Relaxed structures: Fm-3m ScS(100) on Fm-3m Cu(111)

5 cells of ScS(100) on 12 of Cu(111), with [001] along [10-1]; the film is strained by +0.8% and −3.0% in the plane and +0.5% along its normal. The learned potential PET-MAD placed the film on the substrate, for up to three pairs of terminations. DFT then relaxed up to 6 Å on each side of the interface, with the rest of the substrate held and the rest of the film rigid, and the same atoms of each slab alone.

The interface (72 Cu, 25 S and 25 Sc atoms), relaxed in r2SCAN+rVV10:
122
Lattice="5.0479 0 0 -2.5239 13.1148 0 0 0 38.4" pbc="T T F"
Cu 1.262 0.724 7.482
Cu 3.787 0.724 7.482
Cu 0.001 2.909 7.482
Cu 2.524 2.909 7.482
Cu 1.262 5.095 7.482
Cu 3.787 5.095 7.482
Cu 0.001 7.281 7.482
Cu 2.524 7.281 7.482
Cu -1.261 9.467 7.482
Cu 1.262 9.467 7.482
Cu 0.001 11.653 7.482
Cu 2.524 11.653 7.482
Cu 0 1.452 9.509
Cu 2.524 1.452 9.509
Cu 1.262 3.638 9.509
Cu 3.786 3.638 9.509
Cu 0 5.823 9.509
Cu 2.524 5.823 9.509
Cu -1.262 8.009 9.509
Cu 1.262 8.009 9.509
Cu 0 10.195 9.509
Cu 2.524 10.195 9.509
Cu -1.262 12.381 9.509
Cu 1.262 12.381 9.509
Cu 0.005 0.002 11.542
Cu 2.529 0.002 11.542
Cu 1.267 2.188 11.542
Cu 3.791 2.188 11.542
Cu 0.005 4.374 11.542
Cu 2.529 4.374 11.542
Cu -1.257 6.559 11.542
Cu 1.267 6.559 11.542
Cu 0.005 8.745 11.542
Cu 2.529 8.745 11.542
Cu -1.257 10.931 11.542
Cu 1.267 10.931 11.542
Cu 1.265 0.736 13.595
Cu 3.787 0.737 13.595
Cu 0.002 2.932 13.589
Cu 2.526 2.907 13.599
Cu 1.266 5.102 13.592
Cu 3.786 5.103 13.592
Cu 0.002 7.294 13.577
Cu 2.526 7.285 13.605
Cu -1.261 9.475 13.589
Cu 1.265 9.475 13.589
Cu 0.001 11.655 13.583
Cu 2.526 11.67 13.599
Cu -0.002 1.482 15.617
Cu 1.281 3.633 15.646
Cu 3.764 3.633 15.645
Cu -0.001 5.846 15.607
Cu -1.259 8.006 15.634
Cu 1.256 8.007 15.635
Cu -0.002 10.189 15.633
Cu 2.522 10.198 15.632
Cu -1.241 12.378 15.635
Cu 1.237 12.379 15.634
Cu 2.522 1.421 15.676
Cu 2.522 5.792 15.66
Cu 0 4.377 17.576
Cu 2.525 13.106 17.565
Cu 1.265 2.179 17.702
Cu 3.786 2.18 17.701
Cu 1.265 6.546 17.675
Cu 3.786 6.546 17.676
Cu 2.525 8.719 17.664
Cu 0.001 8.756 17.695
Cu -1.255 10.928 17.682
Cu 1.256 10.928 17.68
Cu 2.525 0.004 17.898
Cu 2.525 4.35 17.883
Sc 0.007 4.879 20.119
Sc 2.532 12.736 20.111
Sc 2.532 7.477 20.181
Sc 0.007 10.131 20.221
Sc 2.532 2.245 20.269
S 0.008 2.247 20.434
S 2.531 4.854 20.433
S 0.009 7.495 20.419
S 2.531 10.121 20.419
S 0.008 12.754 20.433
S 0.008 4.872 22.945
S 2.532 7.492 22.949
S 2.532 12.738 22.947
Sc 0.008 2.247 22.993
S 2.532 2.247 22.968
Sc 2.531 4.87 22.999
Sc 0.009 7.501 22.988
S 0.008 10.118 22.955
Sc 2.532 10.11 22.987
Sc 0.008 12.738 22.999
S 0.008 2.247 25.607
Sc 2.532 2.247 25.607
Sc 0.008 4.87 25.607
S 2.532 4.87 25.607
S 0.008 7.493 25.607
Sc 2.532 7.493 25.607
Sc 0.008 10.116 25.607
S 2.532 10.116 25.607
S 0.008 12.739 25.607
Sc 2.532 12.739 25.607
Sc 0.007 2.242 28.243
S 2.529 2.241 28.153
S 0.005 4.864 28.153
Sc 2.53 4.865 28.243
Sc 0.007 7.488 28.243
S 2.529 7.487 28.153
S 0.005 10.11 28.153
Sc 2.53 10.111 28.243
Sc 0.007 12.734 28.243
S 2.529 12.733 28.153
Sc 2.528 2.244 30.617
Sc 0.004 4.867 30.617
Sc 2.528 7.489 30.617
Sc 0.004 10.113 30.617
Sc 2.528 12.735 30.617
S 0.004 2.243 30.947
S 2.528 4.866 30.947
S 0.004 7.489 30.947
S 2.528 10.112 30.947
S 0.004 12.735 30.947

The strained slab of Fm-3m ScS(100) alone (25 S and 25 Sc atoms), relaxed in r2SCAN+rVV10:
50
Lattice="5.0479 0 0 -2.5239 13.1148 0 0 0 24" pbc="T T F"
S 0.007 2.253 6.609
S 2.531 4.876 6.609
S 0.007 7.499 6.609
S 2.531 10.122 6.609
S 0.007 12.745 6.609
Sc 2.531 2.253 6.963
Sc 0.007 4.876 6.963
Sc 2.531 7.499 6.963
Sc 0.007 10.122 6.963
Sc 2.531 12.745 6.963
Sc 0.008 2.253 9.298
Sc 2.532 4.876 9.299
Sc 0.008 7.498 9.298
Sc 2.532 10.122 9.299
Sc 0.008 12.745 9.299
S 2.532 2.253 9.443
S 0.008 4.876 9.443
S 2.532 7.499 9.443
S 0.008 10.122 9.443
S 2.532 12.745 9.443
S 0.008 2.256 12.005
Sc 2.532 2.256 12.005
Sc 0.008 4.879 12.005
S 2.532 4.879 12.005
S 0.008 7.502 12.005
Sc 2.532 7.502 12.005
Sc 0.008 10.125 12.005
S 2.532 10.125 12.005
S 0.008 12.748 12.005
Sc 2.532 12.748 12.005
S 2.53 2.25 14.551
Sc 0.007 2.251 14.642
S 0.006 4.873 14.551
Sc 2.531 4.874 14.642
Sc 0.007 7.497 14.642
S 2.53 7.496 14.551
S 0.006 10.119 14.551
Sc 2.531 10.12 14.642
Sc 0.007 12.743 14.642
S 2.53 12.742 14.551
Sc 2.529 2.252 17.015
Sc 0.005 4.875 17.015
Sc 2.529 7.498 17.015
Sc 0.005 10.121 17.015
Sc 2.529 12.744 17.015
S 0.004 2.252 17.346
S 2.528 4.875 17.346
S 0.004 7.498 17.346
S 2.528 10.121 17.346
S 0.004 12.744 17.346
